Relaxed point defects in Sr5Sn2P6 (Pbam)

Each is one defect in a periodic cell, named by the atoms that it adds and removes. Nearby atoms may have rearranged, and its site needn't be the most stable one. Unless it was free, the lattice is the bulk crystal's, which may come from another functional.

One interstitial Sn atom (P36Sn13Sr30, charge +2), loosely relaxed in r2SCAN:
79
Lattice="-12.2339 0 0 0 0 -12.4378 0 -13.9182 0" pbc="T T T"
P -4.482 -4.309 -12.423
P -10.178 -12.897 -10.369
Sn -2.767 -12.673 -10.369
P -5.213 -12.453 -10.368
Sn -1.427 -9.741 -10.381
P -11.26 -8.473 -10.368
Sn -8.684 -8.444 -10.373
P -3.995 -8.05 -10.364
P -8.222 -5.963 -10.359
Sn -3.46 -5.538 -10.364
P -0.968 -5.504 -10.366
Sn -9.61 -1.456 -10.363
P -7.113 -1.48 -10.365
P -2.123 -1.137 -10.358
Sr -7.717 -12.987 -8.29
P -1.7 -11.337 -8.303
Sr -4.7 -10.323 -8.251
P -7.791 -9.661 -8.267
Sr -6.138 -6.976 -8.271
Sr -10.661 -5.977 -8.294
P -4.485 -4.314 -8.302
Sr -7.599 -3.63 -8.293
Sr -1.474 -3.359 -8.278
P -10.6 -2.698 -8.294
Sr -4.636 -1.027 -8.276
Sr -12.231 -0.044 -8.29
Sr -10.757 -10.618 -8.242
Sr -1.582 -7.675 -8.001
P -10.177 -12.9 -6.219
P -5.21 -12.478 -6.21
P -11.294 -8.422 -6.225
Sn -8.788 -8.388 -6.209
P -4.062 -7.975 -6.191
P -8.242 -5.925 -6.225
Sn -3.534 -5.482 -6.185
P -1.018 -5.428 -6.157
Sn -9.627 -1.458 -6.22
P -7.128 -1.481 -6.217
P -2.141 -1.053 -6.223
Sn -2.742 -12.55 -6.13
Sr -7.744 -12.949 -4.15
Sr -10.73 -5.976 -4.152
P -1.717 -11.257 -4.148
Sr -10.826 -10.578 -4.147
Sr -4.728 -10.289 -4.148
P -7.83 -9.638 -4.144
Sr -1.599 -7.925 -4.143
Sr -6.177 -6.957 -4.148
P -4.531 -4.263 -4.145
Sr -7.64 -3.633 -4.147
Sr -1.504 -3.278 -4.147
P -10.618 -2.681 -4.148
Sr -4.675 -1.029 -4.148
Sr -0.015 -0.003 -4.15
Sn -2.746 -12.555 -2.168
P -10.176 -12.902 -2.079
P -5.212 -12.484 -2.091
P -11.297 -8.417 -2.069
Sn -8.79 -8.388 -2.079
P -4.052 -7.97 -2.1
P -8.238 -5.927 -2.068
Sn -3.536 -5.478 -2.103
P -1.019 -5.42 -2.137
Sn -9.623 -1.458 -2.078
P -7.123 -1.478 -2.074
P -2.145 -1.055 -2.067
Sr -1.551 -7.65 -0.273
Sr -10.749 -10.619 -0.055
Sr -4.684 -10.326 -0.053
Sr -7.711 -12.986 -0.004
P -1.691 -11.358 0
P -7.777 -9.668 -0.032
Sr -6.135 -6.975 -0.019
Sr -10.635 -5.97 -0.001
Sr -7.59 -3.633 0
Sr -1.472 -3.351 -0.005
P -10.591 -2.698 0.001
Sr -4.627 -1.021 -0.016
Sr 0.001 -0.05 -0.003

One interstitial Sn atom (P36Sn13Sr30, charge +3, atomic moments summing to 0.5 μB), relaxed in r2SCAN:
79
Lattice="-12.2339 0 0 0 0 -12.4378 0 -13.9182 0" pbc="T T T"
P -1.705 -11.279 -12.42
Sr -6.1 -6.938 -12.433
P -4.448 -4.298 -12.404
Sr -7.58 -3.61 -12.425
Sr -1.462 -3.387 -12.435
P -10.238 -12.725 -10.367
Sn -2.825 -12.627 -10.363
P -5.257 -12.473 -10.36
Sn -0.128 -11.025 -10.363
P -11.275 -8.694 -10.365
Sn -8.678 -8.486 -10.369
P -4.002 -8.014 -10.365
P -8.338 -5.995 -10.362
Sn -3.423 -5.556 -10.366
P -0.899 -5.546 -10.365
Sn -9.704 -1.469 -10.367
P -7.233 -1.357 -10.363
P -2.094 -1.077 -10.362
P -1.703 -11.285 -8.306
Sr -4.67 -10.274 -8.28
P -7.716 -9.612 -8.253
Sr -6.096 -6.936 -8.294
P -4.448 -4.298 -8.327
Sr -7.578 -3.61 -8.303
Sr -1.461 -3.387 -8.292
P -10.61 -2.658 -8.27
Sr -4.578 -1.036 -8.253
Sr -7.645 -12.961 -8.239
Sr -1.571 -7.909 -8.245
Sr -10.685 -5.924 -8.225
Sr -0.037 -0.031 -8.213
Sr -10.509 -10.563 -7.904
P -10.135 -12.926 -6.181
P -5.152 -12.479 -6.221
P -11.212 -8.312 -6.186
Sn -8.696 -8.298 -6.175
P -4.025 -7.994 -6.225
P -8.172 -5.855 -6.217
Sn -3.476 -5.518 -6.223
P -0.976 -5.521 -6.226
Sn -9.575 -1.466 -6.192
P -7.081 -1.454 -6.228
P -2.115 -1.082 -6.203
Sn -2.68 -12.561 -6.115
Sr -10.682 -5.921 -4.152
Sr -7.67 -12.932 -4.146
P -1.666 -11.256 -4.144
Sr -10.786 -10.532 -4.149
Sr -4.666 -10.272 -4.142
P -7.764 -9.601 -4.142
Sr -1.567 -7.887 -4.144
Sr -6.071 -6.938 -4.148
P -4.448 -4.284 -4.148
Sr -7.54 -3.612 -4.145
Sr -1.452 -3.38 -4.147
P -10.57 -2.688 -4.141
Sr -4.605 -1.054 -4.146
Sr -0.001 -0.021 -4.149
Sn -2.683 -12.561 -2.175
P -10.132 -12.92 -2.116
P -5.156 -12.486 -2.069
P -11.216 -8.309 -2.111
Sn -8.698 -8.294 -2.109
P -4.029 -7.994 -2.066
P -8.167 -5.853 -2.075
Sn -3.476 -5.517 -2.073
P -0.976 -5.523 -2.07
Sn -9.572 -1.462 -2.092
P -7.078 -1.45 -2.06
P -2.111 -1.08 -2.088
Sr -10.514 -10.558 -0.389
Sr -10.684 -5.927 -0.074
Sr -0.037 -0.032 -0.075
Sr -7.648 -12.958 -0.047
Sr -4.671 -10.278 -0.004
P -7.716 -9.621 -0.042
Sr -1.577 -7.904 -0.043
P -10.611 -2.662 -0.022
Sr -4.574 -1.033 -0.035

One interstitial Sn atom (P36Sn13Sr30, charge +1, atomic moments summing to 0.5 μB), relaxed in r2SCAN:
79
Lattice="-12.2339 0 0 0 0 -12.4378 0 -13.9182 0" pbc="T T T"
Sr -7.608 -3.632 -12.435
P -10.607 -2.693 -12.432
P -10.164 -12.904 -10.367
Sn -2.725 -12.62 -10.373
P -5.189 -12.44 -10.368
Sn -1.059 -9.84 -10.369
Sn -8.615 -8.479 -10.366
P -11.162 -8.39 -10.361
P -4.13 -7.968 -10.363
P -8.245 -5.973 -10.362
Sn -3.52 -5.515 -10.369
P -1.006 -5.496 -10.365
Sn -9.602 -1.455 -10.367
P -7.103 -1.486 -10.366
P -2.131 -1.115 -10.366
Sr -7.686 -12.991 -8.286
P -1.668 -11.337 -8.289
Sr -4.658 -10.305 -8.271
Sr -6.15 -6.959 -8.262
Sr -10.689 -5.978 -8.285
P -4.497 -4.286 -8.286
Sr -7.608 -3.63 -8.297
Sr -1.487 -3.354 -8.283
P -10.607 -2.692 -8.302
Sr -4.609 -1.011 -8.274
Sr -0.019 -0.035 -8.291
Sr -10.706 -10.63 -8.235
P -7.749 -9.673 -8.239
Sr -1.688 -7.698 -8.112
P -10.181 -12.907 -6.215
P -5.214 -12.475 -6.213
P -11.302 -8.43 -6.237
Sn -8.795 -8.387 -6.207
P -4.079 -7.971 -6.187
P -8.265 -5.919 -6.218
Sn -3.545 -5.483 -6.18
P -1.031 -5.457 -6.181
Sn -9.629 -1.463 -6.222
P -7.133 -1.489 -6.219
P -2.148 -1.072 -6.217
Sn -2.73 -12.546 -6.136
Sr -7.74 -12.965 -4.15
Sr -0.037 -0.01 -4.152
P -1.726 -11.27 -4.15
Sr -10.84 -10.582 -4.145
Sr -4.732 -10.303 -4.148
P -7.837 -9.641 -4.144
Sr -1.606 -7.93 -4.141
Sr -6.186 -6.959 -4.148
Sr -10.744 -5.985 -4.149
P -4.539 -4.26 -4.141
Sr -7.644 -3.63 -4.148
Sr -1.506 -3.305 -4.147
P -10.626 -2.684 -4.148
Sr -4.655 -1.007 -4.148
Sn -2.734 -12.549 -2.162
P -10.179 -12.908 -2.085
P -5.219 -12.481 -2.089
Sn -8.797 -8.387 -2.079
P -4.079 -7.972 -2.107
P -8.261 -5.92 -2.073
Sn -3.548 -5.484 -2.102
P -1.034 -5.457 -2.117
Sn -9.627 -1.463 -2.075
P -7.132 -1.489 -2.076
P -2.154 -1.077 -2.081
P -11.304 -8.428 -2.049
Sr -1.681 -7.688 -0.165
Sr -10.705 -10.632 -0.053
P -7.743 -9.675 -0.054
Sr -7.686 -12.993 -0.013
P -1.664 -11.339 -0.017
Sr -4.65 -10.307 -0.027
Sr -6.147 -6.957 -0.027
Sr -10.681 -5.977 -0.011
P -4.502 -4.279 -0.005
Sr -1.491 -3.355 -0.005
Sr -4.609 -1.009 -0.022
Sr -0.021 -0.035 -0.008

P in place of one Sr atom (P37Sn12Sr29, charge +1), relaxed in r2SCAN:
78
Lattice="-12.2339 0 0 0 0 -12.4378 0 -13.9182 0" pbc="T T T"
Sr -12.013 -13.628 -12.436
Sr -7.827 -12.837 -12.436
Sr -1.631 -7.804 -12.436
P -11.419 -8.86 -10.705
Sn -8.827 -8.536 -10.469
P -5.018 -12.423 -10.405
P -4.044 -7.966 -10.357
P -8.396 -6.036 -10.36
Sn -3.441 -5.512 -10.366
P -7.028 -1.469 -10.358
P -1.991 -0.974 -10.39
P -10.063 -12.937 -10.267
Sn -2.531 -12.444 -10.294
P -0.913 -5.489 -10.347
Sn -9.546 -1.453 -10.343
Sr -7.653 -12.986 -8.273
Sr -10.767 -10.676 -8.283
Sr -4.667 -10.305 -8.29
P -7.834 -9.655 -8.321
Sr -1.607 -7.946 -8.277
Sr -6.166 -6.974 -8.314
P -4.455 -4.285 -8.313
Sr -7.545 -3.624 -8.302
Sr -1.454 -3.331 -8.285
P -10.547 -2.714 -8.277
Sr -4.534 -0.964 -8.31
Sr -12.185 -0.035 -8.273
P -1.621 -11.217 -8.228
Sr -10.688 -5.865 -8.202
P -10.096 -12.923 -6.221
P -5.144 -12.453 -6.219
Sn -2.644 -12.501 -6.224
P -11.27 -8.423 -6.22
Sn -8.769 -8.402 -6.217
P -4.068 -7.99 -6.221
P -8.205 -5.924 -6.219
Sn -3.503 -5.518 -6.221
P -1.002 -5.515 -6.22
Sn -9.56 -1.479 -6.217
P -7.06 -1.509 -6.22
P -2.092 -1.048 -6.216
Sr -7.653 -12.989 -4.162
P -1.624 -11.222 -4.216
Sr -10.765 -10.677 -4.164
Sr -1.606 -7.947 -4.159
Sr -10.69 -5.862 -4.246
Sr -1.454 -3.33 -4.15
P -10.547 -2.715 -4.158
Sr -12.181 -0.036 -4.164
Sr -4.668 -10.301 -4.147
P -7.831 -9.656 -4.119
Sr -6.167 -6.977 -4.128
P -4.454 -4.287 -4.126
Sr -7.545 -3.621 -4.133
Sr -4.538 -0.966 -4.126
P -10.062 -12.934 -2.17
Sn -2.527 -12.44 -2.14
P -4.045 -7.964 -2.083
P -8.395 -6.037 -2.081
Sn -3.438 -5.51 -2.072
P -0.909 -5.49 -2.092
P -7.029 -1.468 -2.076
Sn -9.546 -1.45 -2.095
P -5.017 -12.425 -2.037
Sn -8.83 -8.538 -1.974
P -1.989 -0.968 -2.044
P -11.421 -8.875 -1.741
P -1.528 -10.965 0.001
P -11.516 -10.302 -0.001
Sr -4.631 -10.235 -0.001
P -7.688 -9.659 -0.003
Sr -6.163 -6.933 0
Sr -10.719 -5.927 -0.004
P -4.418 -4.275 0
Sr -7.571 -3.589 0
Sr -1.381 -3.25 0
P -10.538 -2.647 -0.001
Sr -4.547 -0.888 0

P in place of one Sr atom (P37Sn12Sr29, charge -1), loosely relaxed in r2SCAN:
78
Lattice="-12.2339 0 0 0 0 -12.4378 0 -13.9182 0" pbc="T T T"
Sr -12.104 -13.607 -12.436
P -1.743 -11.229 -12.436
Sr -1.655 -7.902 -12.435
P -10.564 -2.668 -12.434
P -11.199 -8.508 -10.61
Sn -2.708 -12.515 -10.392
Sn -8.667 -8.443 -10.41
Sn -3.447 -5.507 -10.363
P -0.941 -5.501 -10.36
P -7.06 -1.506 -10.357
P -2.087 -1.049 -10.367
P -10.094 -12.956 -10.291
P -5.219 -12.468 -10.342
P -4.024 -7.98 -10.345
P -8.209 -5.934 -10.348
Sn -9.566 -1.47 -10.344
Sr -10.756 -10.639 -8.392
Sr -7.665 -13.004 -8.286
P -1.662 -11.261 -8.32
Sr -4.667 -10.33 -8.293
P -7.756 -9.666 -8.276
Sr -1.574 -7.951 -8.294
Sr -6.117 -6.978 -8.285
Sr -10.658 -5.964 -8.288
P -4.449 -4.297 -8.281
Sr -7.557 -3.629 -8.288
Sr -1.448 -3.358 -8.285
P -10.569 -2.735 -8.276
Sr -4.548 -0.978 -8.304
Sr -12.231 -0.026 -8.307
P -10.157 -12.902 -6.217
P -5.106 -12.481 -6.226
Sn -2.606 -12.488 -6.221
P -11.247 -8.488 -6.218
Sn -8.74 -8.441 -6.217
P -4.013 -8.009 -6.222
P -8.219 -5.952 -6.218
Sn -3.459 -5.535 -6.22
P -0.959 -5.541 -6.219
Sn -9.594 -1.463 -6.222
P -7.088 -1.485 -6.216
P -2.084 -1.057 -6.221
Sr -7.66 -13.001 -4.154
Sr -4.662 -10.335 -4.152
P -7.746 -9.669 -4.162
Sr -6.114 -6.975 -4.155
Sr -10.661 -5.962 -4.161
P -4.446 -4.293 -4.159
Sr -1.445 -3.351 -4.154
P -10.563 -2.731 -4.162
P -1.658 -11.262 -4.119
Sr -1.576 -7.95 -4.144
Sr -7.552 -3.631 -4.146
Sr -4.544 -0.975 -4.135
Sr -0.004 -0.03 -4.131
Sr -10.755 -10.633 -4.044
P -10.096 -12.954 -2.152
P -5.213 -12.466 -2.1
P -4.026 -7.984 -2.095
P -8.203 -5.934 -2.088
Sn -3.452 -5.511 -2.079
P -0.946 -5.505 -2.082
Sn -9.569 -1.469 -2.088
P -7.063 -1.503 -2.078
P -2.088 -1.05 -2.064
Sn -2.703 -12.513 -2.046
Sn -8.664 -8.443 -2.029
P -11.192 -8.509 -1.828
Sr -7.849 -12.801 0.001
Sr -4.671 -10.335 0
P -11.443 -9.732 -0.004
P -7.654 -9.608 0.001
Sr -6.087 -6.938 0
Sr -10.671 -5.946 -0.006
P -4.424 -4.274 -0.002
Sr -7.566 -3.621 -0.001
Sr -1.415 -3.263 0.001
Sr -4.621 -0.929 0.001

P in place of one Sr atom (P37Sn12Sr29, charge -3), loosely relaxed in r2SCAN:
78
Lattice="-12.2339 0 0 0 0 -12.4378 0 -13.9182 0" pbc="T T T"
Sr -12.19 -13.611 -12.407
Sr -7.825 -12.796 -12.406
Sr -4.501 -10.356 -12.415
P -7.652 -9.61 -12.417
Sr -1.384 -7.913 -12.383
Sr -6.071 -6.965 -12.407
P -4.443 -4.272 -12.425
Sr -7.538 -3.619 -12.423
Sr -1.432 -3.265 -12.397
P -10.564 -2.676 -12.421
Sr -4.586 -0.891 -12.419
Sr -10.627 -5.877 -12.342
Sn -2.699 -12.518 -10.47
Sn -8.796 -8.429 -10.41
Sn -3.461 -5.517 -10.354
P -10.13 -12.95 -10.291
P -5.288 -12.459 -10.317
P -11.263 -8.137 -10.267
P -3.986 -8 -10.343
P -8.142 -5.938 -10.338
P -0.964 -5.518 -10.317
Sn -9.584 -1.462 -10.341
P -7.081 -1.52 -10.341
P -2.144 -1.145 -10.305
Sr -10.837 -10.567 -8.431
Sr -7.707 -12.985 -8.279
P -1.705 -11.302 -8.311
Sr -4.673 -10.361 -8.302
P -7.804 -9.668 -8.286
Sr -1.536 -7.963 -8.272
Sr -6.122 -7.013 -8.287
P -4.473 -4.317 -8.253
Sr -7.566 -3.641 -8.279
Sr -1.474 -3.368 -8.255
P -10.579 -2.726 -8.268
Sr -4.548 -0.941 -8.318
Sr -0.039 -0.028 -8.307
Sr -10.66 -5.973 -8.216
P -10.174 -12.902 -6.207
P -5.141 -12.481 -6.209
Sn -2.628 -12.488 -6.23
P -11.263 -8.504 -6.165
Sn -8.768 -8.468 -6.189
P -4.028 -8.031 -6.2
P -8.193 -5.982 -6.194
Sn -3.483 -5.558 -6.201
P -0.983 -5.545 -6.181
Sn -9.607 -1.462 -6.214
P -7.104 -1.493 -6.206
P -2.102 -1.067 -6.195
P -1.656 -11.277 -4.191
Sr -10.662 -6 -4.163
P -10.57 -2.772 -4.176
Sr -7.683 -13.009 -4.123
Sr -4.658 -10.343 -4.143
P -7.765 -9.676 -4.102
Sr -1.557 -7.967 -4.113
Sr -6.113 -6.993 -4.12
P -4.458 -4.308 -4.142
Sr -7.554 -3.646 -4.147
Sr -1.461 -3.356 -4.125
Sr -4.534 -0.96 -4.119
Sr -12.23 -0.04 -4.121
Sr -10.795 -10.629 -3.977
P -10.115 -13.025 -2.106
P -5.186 -12.452 -2.086
Sn -2.642 -12.453 -2.082
P -3.999 -7.996 -2.063
P -8.185 -5.92 -2.061
P -0.958 -5.489 -2.053
Sn -9.555 -1.516 -2.093
P -7.037 -1.529 -2.076
P -2.088 -1.041 -2.052
Sn -8.675 -8.418 -1.99
P -11.199 -8.233 -2.009
Sn -3.457 -5.524 -2.042
P -11.596 -10.233 -1.025
P -1.286 -10.898 -0.391

P in place of one Sr atom (P37Sn12Sr29, charge -5), loosely relaxed in r2SCAN:
78
Lattice="-12.2339 0 0 0 0 -12.4378 0 -13.9182 0" pbc="T T T"
Sr -4.608 -10.346 -12.391
Sr -1.416 -8.001 -12.384
P -4.49 -4.26 -12.367
P -10.553 -2.709 -12.365
Sr -4.602 -0.9 -12.401
Sr -12.131 -13.8 -12.349
Sr -7.856 -12.749 -12.339
Sr -10.583 -5.857 -12.342
Sn -2.686 -12.478 -10.524
Sn -8.778 -8.452 -10.435
Sn -3.514 -5.526 -10.372
P -1.014 -5.531 -10.353
P -5.304 -12.459 -10.282
P -11.248 -8.199 -10.314
P -4 -8.036 -10.348
P -8.135 -5.958 -10.339
Sn -9.585 -1.518 -10.306
P -7.084 -1.547 -10.309
P -2.142 -1.121 -10.299
P -10.121 -12.996 -10.228
Sr -10.836 -10.57 -8.452
P -1.706 -11.325 -8.307
Sr -4.675 -10.376 -8.267
P -7.793 -9.702 -8.319
Sr -1.555 -7.958 -8.298
Sr -6.123 -7.038 -8.314
Sr -10.643 -5.994 -8.265
P -4.493 -4.327 -8.295
Sr -7.563 -3.661 -8.257
Sr -1.485 -3.378 -8.28
P -10.589 -2.748 -8.263
Sr -4.564 -0.939 -8.303
Sr -0.041 -0.049 -8.262
Sr -7.696 -13.015 -8.235
P -11.245 -8.436 -6.255
P -10.177 -12.907 -6.158
P -5.126 -12.494 -6.164
Sn -2.61 -12.499 -6.194
Sn -8.733 -8.491 -6.227
P -4.072 -8.057 -6.219
P -8.132 -6.007 -6.238
Sn -3.561 -5.56 -6.225
P -1.058 -5.56 -6.24
Sn -9.647 -1.503 -6.2
P -7.135 -1.474 -6.185
P -2.094 -1.076 -6.162
Sr -10.564 -5.953 -4.309
P -10.62 -2.91 -4.345
P -1.652 -11.257 -4.181
Sr -1.618 -7.929 -4.202
P -4.51 -4.307 -4.199
Sr -4.669 -10.341 -4.101
P -7.804 -9.648 -4.111
Sr -6.132 -6.99 -4.085
Sr -7.574 -3.616 -4.102
Sr -1.449 -3.435 -4.128
Sr -4.558 -0.952 -4.073
Sr -7.77 -12.939 -4.043
Sr -10.86 -10.456 -4.036
Sr -12.149 -0.062 -4.027
P -3.962 -7.955 -2.061
P -11.603 -7.644 -2.118
P -8.15 -5.926 -2.059
P -0.587 -5.695 -2.13
Sn -3.366 -5.455 -2.051
Sn -9.676 -1.434 -2.119
P -5.104 -12.464 -2.042
Sn -2.521 -12.41 -1.997
Sn -8.972 -8.412 -1.969
P -7.1 -1.436 -2.037
P -2.073 -1.053 -2.031
P -10.261 -12.545 -1.918
P -11.092 -10.655 -1.03
P -0.874 -11.054 -0.367
P -7.659 -9.572 -0.008
Sr -6.092 -6.949 -0.023
Sr -7.556 -3.592 -0.007
Sr -1.445 -3.352 -0.009

P in place of one Sr atom (P37Sn12Sr29, charge -2, atomic moments summing to 0.5 μB), loosely relaxed in r2SCAN:
78
Lattice="-12.2339 0 0 0 0 -12.4378 0 -13.9182 0" pbc="T T T"
Sr -12.135 -13.637 -12.413
Sr -7.847 -12.809 -12.412
Sr -4.557 -10.317 -12.436
P -7.663 -9.617 -12.396
Sr -1.426 -7.909 -12.366
Sr -6.084 -6.958 -12.404
P -4.438 -4.27 -12.425
Sr -7.541 -3.607 -12.419
Sr -1.425 -3.265 -12.403
P -10.561 -2.671 -12.414
Sr -4.583 -0.892 -12.432
Sr -10.641 -5.891 -12.333
P -5.197 -12.455 -10.354
Sn -2.637 -12.469 -10.399
Sn -8.8 -8.421 -10.4
P -10.117 -12.941 -10.285
P -11.272 -8.17 -10.286
P -3.992 -7.998 -10.342
P -8.149 -5.932 -10.339
Sn -3.463 -5.515 -10.348
P -0.969 -5.501 -10.327
Sn -9.576 -1.456 -10.332
P -7.067 -1.483 -10.34
P -2.097 -1.073 -10.334
Sr -10.817 -10.555 -8.427
Sr -7.696 -12.973 -8.269
P -1.677 -11.27 -8.271
Sr -4.666 -10.338 -8.302
P -7.796 -9.657 -8.281
Sr -1.533 -7.933 -8.263
Sr -6.122 -6.995 -8.282
P -4.466 -4.3 -8.258
Sr -7.556 -3.636 -8.282
Sr -1.463 -3.359 -8.26
P -10.569 -2.725 -8.268
Sr -4.545 -0.949 -8.322
Sr -0.005 -0.019 -8.287
Sr -10.658 -5.98 -8.23
P -10.146 -12.906 -6.203
P -5.155 -12.475 -6.219
Sn -2.647 -12.501 -6.237
P -11.262 -8.482 -6.165
Sn -8.767 -8.455 -6.184
P -4.033 -8.022 -6.196
P -8.195 -5.972 -6.187
Sn -3.485 -5.548 -6.201
P -0.984 -5.529 -6.178
Sn -9.593 -1.469 -6.211
P -7.091 -1.5 -6.199
P -2.104 -1.067 -6.2
P -1.648 -11.269 -4.229
Sr -4.667 -10.325 -4.155
Sr -10.674 -6.003 -4.156
P -10.563 -2.774 -4.172
Sr -7.678 -13.009 -4.117
P -7.787 -9.67 -4.081
Sr -1.56 -7.96 -4.113
Sr -6.127 -6.99 -4.106
P -4.455 -4.308 -4.129
Sr -7.554 -3.653 -4.132
Sr -1.457 -3.35 -4.119
Sr -4.552 -0.981 -4.132
Sr -12.209 -0.05 -4.132
Sr -10.797 -10.639 -4.044
Sn -2.627 -12.46 -2.167
P -10.113 -13.023 -2.121
P -5.141 -12.449 -2.081
P -3.998 -7.99 -2.062
Sn -9.546 -1.519 -2.093
P -7.029 -1.513 -2.072
Sn -8.721 -8.448 -1.953
P -8.244 -5.95 -2.049
Sn -3.446 -5.523 -2.038
P -0.944 -5.477 -2.046
P -2.067 -1.013 -2.049
P -11.268 -8.378 -1.933
P -11.669 -10.432 -1.099
P -1.415 -10.955 -0.406

P in place of one Sr atom (P37Sn12Sr29, charge -4, atomic moments summing to 0.5 μB), relaxed in r2SCAN:
78
Lattice="-12.2339 0 0 0 0 -12.4378 0 -13.9182 0" pbc="T T T"
Sr -12.147 -13.804 -12.356
Sr -4.601 -10.351 -12.388
Sr -1.418 -8.011 -12.37
P -4.453 -4.278 -12.42
Sr -1.433 -3.339 -12.424
Sr -4.597 -0.895 -12.402
Sr -7.857 -12.751 -12.346
Sr -10.586 -5.877 -12.342
P -10.56 -2.736 -12.328
Sn -2.691 -12.484 -10.498
Sn -8.773 -8.456 -10.443
P -3.999 -8.032 -10.351
Sn -3.491 -5.535 -10.372
P -5.305 -12.469 -10.29
P -11.244 -8.215 -10.324
P -8.13 -5.958 -10.343
P -0.998 -5.531 -10.347
Sn -9.573 -1.529 -10.285
P -7.071 -1.548 -10.304
P -2.141 -1.126 -10.305
P -10.122 -13.012 -10.242
Sr -10.826 -10.574 -8.453
P -1.703 -11.32 -8.307
Sr -4.676 -10.369 -8.279
P -7.791 -9.69 -8.32
Sr -1.543 -7.957 -8.298
Sr -6.12 -7.029 -8.314
Sr -10.634 -6.003 -8.278
P -4.484 -4.321 -8.286
Sr -1.478 -3.374 -8.276
Sr -4.558 -0.946 -8.306
Sr -0.04 -0.047 -8.262
Sr -7.689 -13.005 -8.241
Sr -7.559 -3.664 -8.245
P -10.581 -2.746 -8.229
P -11.243 -8.426 -6.26
P -10.162 -12.898 -6.163
P -5.131 -12.489 -6.175
Sn -2.618 -12.499 -6.215
Sn -8.734 -8.481 -6.228
P -4.067 -8.042 -6.221
P -8.138 -5.993 -6.229
Sn -3.541 -5.556 -6.216
P -1.04 -5.549 -6.226
Sn -9.619 -1.482 -6.184
P -7.112 -1.479 -6.175
P -2.099 -1.075 -6.166
Sr -10.583 -5.926 -4.296
P -10.596 -2.824 -4.254
P -1.652 -11.257 -4.205
Sr -1.62 -7.94 -4.213
Sr -7.742 -12.92 -4.074
Sr -4.67 -10.337 -4.119
P -7.792 -9.651 -4.125
Sr -6.141 -6.996 -4.092
P -4.478 -4.309 -4.149
Sr -7.566 -3.606 -4.078
Sr -1.443 -3.404 -4.13
Sr -4.555 -0.949 -4.089
Sr -12.172 -0.038 -4.065
Sr -10.863 -10.432 -4.045
Sn -2.518 -12.432 -2.052
P -3.972 -7.999 -2.063
P -11.635 -7.629 -2.125
P -8.156 -5.92 -2.059
P -0.708 -5.662 -2.102
Sn -3.386 -5.531 -2.053
P -10.267 -12.553 -1.98
P -5.075 -12.468 -2.045
Sn -8.958 -8.407 -1.987
Sn -9.691 -1.44 -2.046
P -7.137 -1.393 -2.03
P -2.062 -1.057 -2.04
P -11.144 -10.743 -1.002
P -0.956 -11.074 -0.394
P -7.659 -9.578 -0.023
Sr -6.098 -6.964 -0.021
Sr -7.551 -3.594 0.001

P in place of one Sn atom (P37Sn11Sr30, charge +1), loosely relaxed in r2SCAN:
78
Lattice="-12.2339 0 0 0 0 -12.4378 0 -13.9182 0" pbc="T T T"
Sr -0.039 -13.911 -12.432
P -1.663 -11.24 -12.425
Sr -4.671 -10.318 -12.433
Sr -1.567 -7.932 -12.433
Sr -10.682 -6.027 -12.417
P -4.453 -4.272 -12.419
Sr -7.589 -3.64 -12.417
Sr -1.434 -3.347 -12.407
P -10.493 -2.526 -12.139
P -10.097 -13.139 -10.369
P -5.171 -12.528 -10.361
Sn -2.662 -12.504 -10.377
P -11.259 -8.463 -10.363
Sn -8.756 -8.42 -10.37
P -4.036 -8.006 -10.369
P -8.217 -5.946 -10.36
Sn -3.471 -5.536 -10.364
P -0.97 -5.526 -10.366
P -9.573 -1.353 -10.368
P -7.426 -1.398 -10.367
P -2.122 -1.052 -10.358
P -10.494 -2.521 -8.596
Sr -0.03 -13.909 -8.296
Sr -7.658 -12.941 -8.268
P -1.676 -11.254 -8.312
Sr -10.787 -10.588 -8.28
Sr -4.677 -10.305 -8.298
P -7.787 -9.645 -8.29
Sr -1.569 -7.935 -8.286
Sr -6.114 -6.965 -8.289
Sr -10.689 -6.018 -8.328
P -4.458 -4.273 -8.311
Sr -7.59 -3.633 -8.313
Sr -1.436 -3.353 -8.318
Sr -4.535 -0.98 -8.25
Sn -9.57 -1.4 -6.279
P -10.142 -12.864 -6.23
P -5.129 -12.464 -6.215
Sn -2.628 -12.482 -6.212
P -11.26 -8.424 -6.231
Sn -8.759 -8.385 -6.219
P -4.02 -7.982 -6.221
P -8.225 -5.905 -6.23
Sn -3.466 -5.507 -6.231
P -0.957 -5.487 -6.233
P -7.078 -1.47 -6.241
P -2.082 -1.045 -6.225
Sr -10.681 -5.982 -4.154
Sr -12.219 -0.001 -4.15
Sr -7.662 -12.944 -4.147
P -1.655 -11.242 -4.14
Sr -10.782 -10.565 -4.149
Sr -4.659 -10.285 -4.149
P -7.779 -9.623 -4.145
Sr -1.55 -7.919 -4.141
Sr -6.118 -6.945 -4.15
P -4.447 -4.278 -4.148
Sr -7.576 -3.606 -4.148
Sr -1.44 -3.342 -4.146
P -10.558 -2.656 -4.149
Sr -4.544 -0.98 -4.148
P -10.144 -12.864 -2.065
P -5.134 -12.466 -2.088
Sn -2.634 -12.482 -2.069
P -11.263 -8.423 -2.067
Sn -8.763 -8.387 -2.071
P -4.023 -7.984 -2.072
P -8.225 -5.907 -2.068
Sn -3.469 -5.509 -2.066
P -0.96 -5.487 -2.057
P -2.08 -1.044 -2.071
P -7.077 -1.471 -2.048
Sn -9.57 -1.4 -2.016
Sr -7.653 -12.943 -0.026
Sr -10.782 -10.581 -0.016
P -7.78 -9.651 -0.007
Sr -6.12 -6.961 -0.003
Sr -4.523 -0.969 -0.044
